Relaxed structures: amorphous Al70Si25Zr5 oxide

A learned potential made each cell by melting and quenching, and DFT then relaxed it at 0 K.

A cell of the glass, with its volume free (Al26O61Si9Zr2), relaxed in r2SCAN+rVV10:
98
Lattice="10.7134 0 0 0 10.7134 0 0 0 10.7134" pbc="T T T"
Al 6.221 0.861 0.008
Al 7.722 3.657 0.534
O 5.353 7.493 0.48
O 0.342 8.229 0.577
Si 2.174 5.708 0.689
O 6.274 4.851 0.875
O 9.584 3.541 0.965
Al 1.912 9.009 1.023
O 2.558 7.225 1.248
O 8.348 9.354 1.39
O 6.586 0.556 1.648
Al 10.002 8.871 1.8
O 3.517 9.34 1.841
O 1.702 4.789 1.9
Al 4.247 7.7 1.9
O 0.715 9.946 2.146
O 7.613 3.002 2.217
Si 7.867 10.631 2.34
O 9.226 0.857 2.434
Si 6.218 5.504 2.387
Al 9.428 2.629 2.457
O 4.707 6.094 2.672
O 7.451 6.479 2.675
O 0.491 2.469 2.843
Al 0.691 0.727 3.114
Al 1.609 3.762 3.237
O 2.457 0.839 3.368
O 9.75 8.093 3.378
Al 3.507 10.052 3.422
O 6.039 4.455 3.676
O 7.411 10.154 3.824
Al 7.229 3.175 3.916
O 3.285 3.447 3.88
O 4.702 8.395 3.856
Al 8.418 7.065 4.024
O 4.737 0.467 4.088
O 9.035 3.361 4.155
Al 4.327 4.924 4.281
Al 3.546 1.755 4.39
O 2.307 9.059 4.366
O 2.923 6.085 4.525
O 0.085 0.24 4.665
O 0.747 4.498 4.682
Al 6.354 0.42 4.824
O 9.263 5.829 4.891
Al 3.281 7.751 4.912
Zr 0.176 9.081 4.926
O 6.644 2.077 5.054
Si 9.838 4.378 5.152
O 7.253 7.519 5.327
Al 5.803 8.461 5.302
Al 1.695 5.616 5.734
O 4.747 4.83 5.977
O 3.237 1.513 6.108
O 1.23 7.294 6.089
O 9.467 8.661 6.138
O 6.106 9.987 6.164
O 4.397 7.872 6.285
O 9.897 3.874 6.656
Al 8.247 7.718 6.896
O 1.337 9.655 6.885
Al 1.853 0.623 6.983
O 0.537 1.649 7.033
O 2.4 4.972 7.129
Si 3.988 4.789 7.411
Si 1.202 8.157 7.547
Al 4.233 1.819 7.605
O 8.551 6.188 7.62
Si 10.172 2.604 7.699
O 5.891 1.21 7.886
O 8.74 1.898 7.949
O 6.894 4.087 7.963
Al 4.118 7.731 8.013
Al 6.279 10.097 8.013
O 7.18 8.52 8.076
O 4.218 3.407 8.194
O 3.053 0.67 8.341
Al 7.16 2.426 8.383
O 4.503 6.042 8.42
O 2.468 7.74 8.396
O 10.629 7.864 8.425
Si 7.683 5.317 8.613
O 4.64 9.336 8.694
O 0.124 3.222 9.033
O 6.663 6.289 9.461
Si 3.606 10.421 9.568
O 6.929 10.275 9.738
O 8.582 4.654 9.843
Al 10.502 7.24 10.007
O 6.989 2.386 10.198
O 2.345 9.749 10.227
Al 10.3 4.241 10.261
Al 5.127 5.836 10.282
Zr 7.195 8.242 10.25
O 4.526 0.671 10.435
O 0.713 5.7 10.441
O 8.838 7.322 10.446
O 3.529 5.228 10.707

A cell of the glass, with its volume free (Al26O61Si9Zr2), relaxed in r2SCAN+rVV10:
98
Lattice="10.2727 0 0 0 10.2727 0 0 0 10.2727" pbc="T T T"
O 7.584 2.443 0.065
Si 0.833 4.836 0.06
O 4.945 5.006 0.066
O 3.136 10.196 0.189
O 4.837 2.704 0.391
Al 4.963 6.694 0.422
Si 2.626 8.721 0.506
Si 7.245 0.925 0.612
O 2.289 4.481 0.564
O 0.484 0.824 0.691
Al 6.263 3.887 0.655
O 8.269 10.007 0.682
O 10.24 5.573 1.116
Zr 4.192 1.07 1.356
Al 8.552 8.648 1.742
O 6.555 1.235 2.068
O 4.655 6.936 2.115
O 10.146 8.159 2.101
Si 0.732 1.232 2.206
O 2.273 1.851 2.219
O 2.616 8.575 2.177
O 6.611 3.869 2.397
O 4.936 9.751 2.424
O 10.015 2.441 2.637
Al 9.744 6.383 2.557
O 8.018 7.099 2.712
Al 1.152 8.452 3.23
O 8.162 9.778 3.247
O 0.534 0.042 3.329
O 4.408 2.19 3.26
O 3.583 4.647 3.284
O 9.065 4.788 3.312
Al 6.187 2.409 3.404
Si 4.466 5.952 3.403
Al 2.77 3.08 3.517
Al 4.204 8.513 3.503
Al 6.431 9.967 3.455
O 0.918 6.675 3.613
Si 10.044 3.576 3.804
O 1.3 4.126 3.93
Al 7.327 4.727 3.903
O 5.913 5.818 4.074
O 5.972 8.424 4.238
O 3.49 6.987 4.281
Al 7.358 7.325 4.421
Al 9.408 9.886 4.536
O 6.003 0.944 4.594
Al 1.991 5.733 4.657
Al 4.168 1.156 4.815
O 6.832 3.261 4.831
O 3.557 9.725 4.778
O 2.555 2.046 4.944
O 9.474 2.993 5.144
O 1.017 8.737 5.122
O 8.8 8.242 5.17
O 7.892 5.807 5.339
O 9.355 0.564 6.041
O 3.021 5.051 6.007
Al 10.198 7.595 6.036
Al 2.384 9.358 6.091
O 0.789 6.085 6.151
O 4.534 2.109 6.332
Al 6.201 2.608 6.393
Al 9.703 2.377 6.743
Al 7.619 5.073 6.897
O 5.978 4.322 7.03
O 2.011 0.461 7.07
Zr 2.665 2.26 7.089
O 0.946 3.378 7.116
Al 4.431 5.188 7.115
Al 1.629 5.031 7.328
O 2.823 8.162 7.292
O 6.652 1.446 7.599
O 8.489 3.588 7.557
O 10.145 8.41 7.649
Al 9.264 10.014 7.637
O 4.93 6.721 7.747
O 5.042 9.425 7.931
O 7.992 6.343 8.001
Si 4.172 8.071 8.139
O 3.286 4.383 8.23
O 7.714 9.496 8.194
Si 6.351 0.044 8.343
O 9.875 1.319 8.342
O 0.846 5.764 8.89
Al 0.145 7.48 9.16
O 2.481 2.261 9.256
Al 8.571 3.497 9.332
Al 0.809 1.798 9.584
Si 7.713 6.536 9.571
O 5.997 0.4 9.947
O 0.002 3.454 9.857
Al 3.559 3.763 9.895
O 3.805 7.81 9.861
O 7.642 4.888 10.059
O 8.95 7.42 10.134
O 1.302 8.3 10.076
O 6.462 7.311 10.176

A cell of the glass, with its volume free (Al26O63Si10Zr2), relaxed in r2SCAN+rVV10:
101
Lattice="10.6376 0 0 0 10.6376 0 0 0 10.6376" pbc="T T T"
Al 9.04 4.308 0.027
O 3.447 1.031 0.119
O 7.072 4.14 0.074
O 6.914 7.394 0.514
O 5.068 9.528 0.695
O 0.957 9.851 0.717
Al 5.154 7.297 0.815
O 0.721 1.775 0.939
O 9.081 8.229 0.993
O 1.724 5.504 1.072
O 9.088 0.347 1.26
Al 2.102 0.769 1.417
O 9.161 3.107 1.398
O 4.886 3.181 1.433
Si 6.132 4.347 1.414
O 9.021 5.547 1.442
O 5.243 5.655 1.385
Si 9.911 1.671 1.634
Al 10.08 9.595 1.556
Al 8.062 6.944 1.865
Si 4.517 9.646 2.275
O 3.003 10.127 2.266
O 4.738 7.998 2.467
O 2.43 2.101 2.726
O 7.083 4.216 2.747
Al 9.115 4.292 2.749
Si 1.511 5.36 2.665
Al 3.724 3.282 2.854
O 0.376 4.21 2.984
O 0.888 6.745 3.222
O 10.528 9.245 3.176
O 10.167 1.697 3.261
O 2.884 4.78 3.274
O 7.128 6.871 3.296
O 5.418 10.428 3.332
Al 0.957 2.603 3.585
Al 5.446 7.456 4.041
O 4.744 2.766 4.086
Si 0.244 7.976 4.052
O 8.881 4.974 4.334
Al 7.041 5.247 4.328
O 5.301 5.769 4.572
O 9.397 7.603 4.737
O 3.786 7.711 4.911
Al 5.801 10.352 5.03
O 6.391 8.576 5.083
O 1.174 2.75 5.312
O 1.171 8.26 5.342
Al 8.126 8.837 5.36
O 7.572 10.632 5.357
Si 5.214 2.941 5.573
O 6.541 3.893 5.59
Al 9.336 5.967 5.811
O 1.802 5.338 5.911
Zr 3.781 5.944 5.963
Al 2.867 8.84 5.964
O 4.226 10.018 6.026
O 5.529 1.434 6.143
O 7.625 6.192 6.117
Si 1.009 4.032 6.327
O 4.055 3.657 6.516
O 9.275 9.497 6.64
O 10.04 4.388 6.655
Al 8.478 0.504 6.786
O 1.585 9.948 6.834
O 9.696 1.772 6.856
Al 0.186 8.636 6.935
Al 6.58 5.118 6.993
O 10.305 6.869 7.058
Al 4.504 0.556 7.289
Zr 1.128 1.232 7.262
O 5.085 5.851 7.426
O 3.067 7.643 7.364
Al 9.092 3.234 7.697
O 1.538 3.333 7.69
O 3.144 1.463 7.836
O 7.451 3.95 7.915
O 7.487 1.128 8.114
Al 3.414 3.241 8.222
O 5.156 10.416 8.746
Al 10.425 6.73 8.828
O 0.17 8.515 8.785
O 0.535 0.667 8.957
Si 3.039 7.611 8.98
O 5.044 2.946 9.055
Al 7.019 2.867 9.305
O 1.772 6.58 9.309
Al 6.816 0.148 9.39
O 8.973 3.018 9.44
O 8.752 6.814 9.398
O 2.682 9.198 9.426
O 7.747 9.36 9.507
Al 0.965 9.795 9.636
O 2.768 4.12 9.684
O 10.634 5.074 9.79
O 4.254 7.295 9.947
Al 4.036 10.13 10.075
Si 1.63 5.124 10.155
Si 8.126 8.022 10.229
O 6.456 1.48 10.478
Al 4.808 2.165 10.62

A cell of the glass, with its volume free (Al26O61Si9Zr2), relaxed in r2SCAN+rVV10:
98
Lattice="10.5424 0 0 0 10.5424 0 0 0 10.5424" pbc="T T T"
Al 1.39 2.545 0.117
Si 5.238 0.394 0.198
O 2.521 4.021 0.332
O 5.343 6.911 0.296
O 8.968 0.123 0.489
O 7.285 2.396 0.534
O 7.35 5.322 0.603
O 1.639 6.474 0.69
Al 7.862 9.374 0.76
Al 5.613 5.094 0.883
O 6.238 9.907 0.869
Si 1.766 8.127 1.054
O 4.608 1.38 1.337
O 10.005 5.378 1.254
O 0.422 2.574 1.615
Al 2.546 5.236 1.599
Si 8.461 5.241 1.711
Al 4.625 7.407 1.82
O 3.167 8.257 1.818
O 4.219 5.605 2.002
O 0.588 8.493 2.039
Si 7.28 2.698 2.092
O 8.383 8.489 2.156
O 8.626 3.683 2.336
O 6.007 3.813 2.282
O 2.238 0.753 2.386
Si 3.768 1.088 2.724
Al 0.629 1.253 2.82
Al 10.526 3.92 2.82
O 1.674 4.653 2.981
O 8.006 6.036 3.036
O 5.717 7.901 3.043
Al 9.853 9.014 3.02
O 7.22 1.619 3.241
O 9.93 0.177 3.355
O 3.778 2.573 3.528
Al 7.506 7.764 3.588
O 4.456 0.018 3.673
Al 5.153 3.809 3.84
O 0.74 2.569 4.037
Al 5.464 9.285 4.169
Al 2.374 3.607 4.283
O 7.201 9.42 4.35
O 9.74 4.62 4.458
O 9.453 7.994 4.475
Al 8.075 5.276 4.74
O 3.878 4.551 4.834
O 6.596 4.071 4.882
Zr 8.068 0.75 5.009
O 7.157 6.79 5.092
Al 10.394 3.312 5.537
O 9.032 2.292 5.717
O 4.967 8.511 5.687
O 1.598 3.796 5.862
Si 9.335 8.532 6.017
O 9.404 10.109 6.03
O 6.535 0.744 6.289
Al 3.729 5.343 6.397
O 2.263 6.273 6.45
Al 6.276 7.432 6.515
Al 6.394 4.343 6.618
O 5.357 5.798 6.682
O 8.064 5.039 6.784
O 8.039 8.071 7.049
O 10.425 7.817 7.05
Al 4.252 9.154 7.155
O 10.388 3.841 7.41
Al 1.499 4.754 7.372
O 4.055 0.328 7.523
Al 5.559 1.257 7.579
Al 1.521 7.422 7.557
O 5.988 3.037 7.739
O 2.583 8.815 7.658
O 3.217 4.333 7.876
O 5.472 8.243 8.067
Si 8.169 5.436 8.384
Al 9.057 8.134 8.576
Si 9.694 3.148 8.705
O 1.231 6.013 8.667
O 6.775 6.085 8.685
O 9.321 1.605 8.783
O 9.983 9.575 8.853
O 8.223 3.877 9.011
O 9.357 6.308 9.096
Zr 2.458 10.423 9.134
O 5.836 1.224 9.4
O 2.785 2.029 9.475
Al 3.568 3.614 9.453
Al 6.223 7.539 9.485
Al 6.563 2.924 9.575
Si 9.843 0.351 9.738
O 0.203 3.729 9.817
O 7.767 8.352 9.834
O 0.802 0.886 10.109
O 5.18 3.976 10.096
O 4.037 10.038 10.15
Al 0.334 5.624 10.177
O 1.685 8.843 10.161

A cell of the glass, with its volume free (Al26O61Si9Zr2), relaxed in r2SCAN+rVV10:
98
Lattice="10.3672 0 0 0 10.3672 0 0 0 10.3672" pbc="T T T"
O 7.282 10.197 0.065
O 6.31 2.358 0.296
Al 3.578 5.616 0.434
Al 7.252 8.516 0.363
O 0.328 5.887 0.614
Al 8.552 3.389 0.774
O 8.555 7.487 0.859
O 0.596 0.644 1.005
O 10.32 3.179 0.996
Si 6.941 1.051 1.05
Al 2.22 8.126 1.215
Al 2.366 1.003 1.376
O 3.879 2.054 1.448
O 4.529 4.335 1.354
O 8.363 1.732 1.485
O 6.279 8.022 1.693
O 7.782 4.388 1.978
O 3.278 6.707 1.974
O 2.798 9.695 2.017
Al 10.201 1.74 2.144
O 6.153 0.393 2.333
Al 0.496 6.063 2.41
O 0.937 7.822 2.515
Si 4.434 3.212 2.572
Zr 7.409 6.336 2.642
O 1.596 1.989 2.83
O 1.391 4.735 2.962
Al 6.226 9.049 3.14
O 5.874 2.84 3.238
O 5.498 5.873 3.154
O 9.412 6.301 3.322
O 9.907 0.194 3.403
Si 4.182 6.717 3.404
O 9.575 2.812 3.494
Al 7.852 3.51 3.626
O 4.562 8.345 3.603
Al 3.234 9.51 3.721
Si 1.771 3.388 3.751
O 3.435 3.465 3.789
Al 0.285 8.999 3.778
O 7.296 7.79 4.14
Al 6.18 1.327 4.193
O 4.195 0.425 4.423
O 7.665 5.03 4.486
O 6.832 10.072 4.481
Al 9.352 1.418 4.601
O 7.703 2.086 4.742
O 1.89 8.987 4.712
O 3.397 6.364 4.763
O 1.188 3.322 5.249
O 9.933 8.251 5.245
Zr 9.038 6.227 5.344
Al 7.147 8.853 5.684
Si 4.511 0.322 6.028
O 5.61 1.558 6.006
O 0.712 6.155 5.963
Al 1.188 7.891 6.042
O 9.912 0.711 6.068
Al 3.846 5.733 6.319
O 5.392 9.284 6.43
Al 0.863 4.43 6.596
O 5.325 4.88 6.554
O 7.664 7.367 6.604
O 9.32 4.538 6.685
O 3.279 0.55 6.99
O 2.652 4.693 7.075
O 7.713 9.927 7.145
Si 9.118 0.438 7.414
Al 6.585 1.782 7.467
O 4.219 6.905 7.595
O 1.948 8.175 7.607
O 8.377 1.873 7.794
O 6.686 3.43 8.039
Al 8.533 3.684 7.995
Si 5.818 4.826 8.058
Si 7.819 7.107 8.195
Al 5.892 9.428 8.183
O 0.83 3.654 8.362
O 5.605 0.763 8.494
O 7.108 5.714 8.49
Si 3.288 7.863 8.473
Al 2.621 3.779 8.559
O 9.344 7.172 8.633
O 10.013 10.295 8.615
Al 3.732 0.682 8.69
O 4.209 9.187 8.841
O 3.764 2.494 8.969
O 6.825 8.148 9.011
O 4.809 4.772 9.367
O 8.944 4.145 9.609
O 2.478 0.478 9.911
Al 0.808 10.21 9.86
O 3.095 7.217 10.015
Al 0.475 4.268 10.1
O 2.335 4.508 10.163
Al 9.996 7.314 10.247
Al 4.735 3.088 10.357
O 0.909 8.521 10.362

A cell of the glass, with its volume free (Al26O61Si10Zr), relaxed in r2SCAN+rVV10:
98
Lattice="10.5724 0 0 0 10.5724 0 0 0 10.5724" pbc="T T T"
O 8.93 0.148 0.232
O 8.909 4.982 0.239
O 1.733 6.274 0.166
O 0.419 8.417 0.361
Al 4.886 9.922 0.386
Si 1.982 0.617 0.487
O 6.112 0.556 0.615
Al 0.985 3.432 0.603
O 2.206 2.191 0.726
O 5.825 6.58 0.681
O 3.757 5.228 1.029
O 10.004 2.826 1.068
Al 5.505 4.718 1.142
Al 9.15 1.369 1.409
Al 8.502 3.971 1.575
O 7.724 2.341 1.8
O 7.739 8.587 1.838
Si 1.149 8.676 1.838
O 1.848 10.188 1.755
Al 2.394 5.997 1.858
Al 6.241 7.762 1.888
O 4.922 9.025 1.911
Al 6.094 1.669 2
O 1.214 4.589 2.046
O 7.05 4.916 2.128
O 5.194 3.229 2.219
O 2.328 7.676 2.247
O 9.585 0.41 2.799
Al 9 9.272 2.768
O 4.306 1.063 2.887
O 10.537 8.546 2.883
O 9.313 4.659 3.068
Al 4.908 10.095 3.328
O 6.583 0.261 3.429
Si 0.281 4.233 3.398
O 6.035 7.012 3.522
Al 4.269 2.674 3.635
O 0.234 2.696 3.695
Zr 7.654 5.672 3.925
O 3.361 6.02 3.941
O 2.882 3.49 4.204
Al 10.08 1.279 4.29
Al 4.559 7.208 4.449
O 9.02 6.949 4.487
O 8.456 9.39 4.544
O 0.936 5.148 4.57
O 4.349 9.034 4.587
Si 7.472 0.171 4.82
Si 2.535 4.904 4.841
O 8.476 1.392 5.014
O 5.271 2.671 5.086
O 7.042 4.609 5.441
O 0.626 0.809 5.523
Si 9.288 8.197 5.478
O 0.225 8.635 5.749
O 6.442 10.4 6.009
Si 6.134 3.491 6.162
O 4.783 7.179 6.218
O 2.815 5.157 6.425
Al 4.441 8.96 6.37
O 8.442 8.029 6.79
O 2.809 8.396 6.914
Si 0.744 1.448 6.993
O 6.956 2.321 6.976
Al 1.242 9.17 7.032
O 1.355 2.923 7.143
Al 3.359 6.701 7.321
O 5.28 4.168 7.386
Al 6.04 0.791 7.473
O 1.91 0.332 7.564
O 4.641 10.177 7.617
O 9.91 1.213 7.756
Al 8.4 2.024 8.045
Al 1.789 4.381 7.964
O 1.882 6.186 8.337
O 4.59 1.896 8.417
Al 8.477 7.426 8.387
Al 3.421 0.532 8.47
O 8.782 3.661 8.485
O 0.539 8.682 8.547
O 7.31 0.7 8.706
O 7.074 6.531 8.659
Si 4.787 3.514 8.792
O 9.849 6.274 8.841
O 3.247 4.109 9.033
O 4.233 6.744 8.953
Si 9.56 4.714 9.397
O 8.616 8.856 9.395
O 0.596 4.123 9.521
Al 0.776 7.162 9.508
Al 5.843 7.161 9.593
Al 10.178 9.675 9.849
Al 3.182 5.703 9.938
O 5.914 8.954 9.907
O 0.79 0.423 10.038
O 5.618 3.894 10.097
Al 7.431 10.079 10.056
O 3.385 0.027 10.213
